Relaxed structures from a DFT study of gaseous CHBr2; name: dibromomethyl radical

They can include metastable forms and fragments. An ion may have rearranged or come apart. Learned potentials proposed many of the starting structures.

The neutral form of CHBr2 (2 Br, 1 C and 1 H atoms, doublet), relaxed in ωB97X-D3(BJ):
4
pbc="F F F"
C -0.058 -0.108 -0.196
H 0.483 -0.737 -0.887
Br 0.215 1.713 -0.297
Br -0.64 -0.868 1.38

The cation of CHBr2 (2 Br, 1 C and 1 H atoms, charge +1, singlet), relaxed in ωB97X-D3(BJ):
4
pbc="F F F"
C 0.046 -0.083 -0.103
H 0.401 -0.73 -0.904
Br 0.169 1.668 -0.342
Br -0.615 -0.855 1.349

The anion of CHBr2 (2 Br, 1 C and 1 H atoms, charge -1, singlet), relaxed in ωB97X-D3(BJ):
4
pbc="F F F"
C 0.314 0.332 -0.432
H 0.534 0.854 0.513
Br 0.873 -1.536 0.18
Br -1.722 0.35 -0.261
